Relaxed surfaces of Ba2PdGe2Si (Pmm2)

Miller indices refer to the conventional cell with roughly a = 4.1 Å, b = 5.0 Å, c = 7.7 Å. A slab's termination, or an adsorbate's site, needn't be the most stable one. Unless it was free, the lattice is the bulk crystal's, which may come from another functional.

A (111) slab (6 Ba, 6 Ge, 3 Pd and 3 Si atoms), relaxed in RPBE with the first 10 atoms held:
18
Lattice="6.6313 0 0 2.7434 8.4458 0 0 0 22.82" pbc="T T F"
Si 3.493 6.001 6.762
Pd 1.925 1.841 7.057
Ba 6.737 7.171 7.054
Ba 5.387 2.958 7.164
Ge 3.314 8.265 7.599
Ge 2.031 4.282 7.69
Pd 5.832 0.533 9.662
Si 7.203 4.823 9.69
Ba 2.516 1.689 10.147
Ba 3.888 5.918 10.149
Ge 5.871 2.907 10.676
Ge 7.203 7.143 10.693
Si 4.393 3.526 12.637
Pd 5.833 7.707 12.744
Ba 6.315 0.442 13.213
Ba 7.677 4.642 13.287
Ge 3.019 1.697 13.523
Ge 4.361 5.827 13.514

A (111) slab with CO added as an adsorbate (6 Ba, 1 C, 6 Ge, 1 O, 3 Pd and 3 Si atoms), relaxed in RPBE with the first 10 atoms held:
20
Lattice="6.6313 0 0 2.7434 8.4458 0 0 0 22.82" pbc="T T F"
Ge 3.007 1.685 6.806
Ge 4.356 5.828 6.809
Ba 7.667 4.638 7.038
Ba 6.298 0.435 7.12
Pd 5.828 7.697 7.609
Si 4.378 3.524 7.683
Ge 5.832 2.909 9.662
Ge 7.203 7.117 9.668
Ba 2.516 1.689 10.173
Ba 3.888 5.918 10.171
Si 7.215 4.788 10.598
Pd 5.795 0.529 10.715
Ge 2.038 4.233 12.623
Ge 3.339 8.331 12.729
Ba 5.469 2.949 13.203
Ba 6.763 7.167 13.341
Si 3.497 6.01 13.503
Pd 2.171 1.777 13.619
C 3.139 1.507 15.259
O 3.248 1.404 16.423
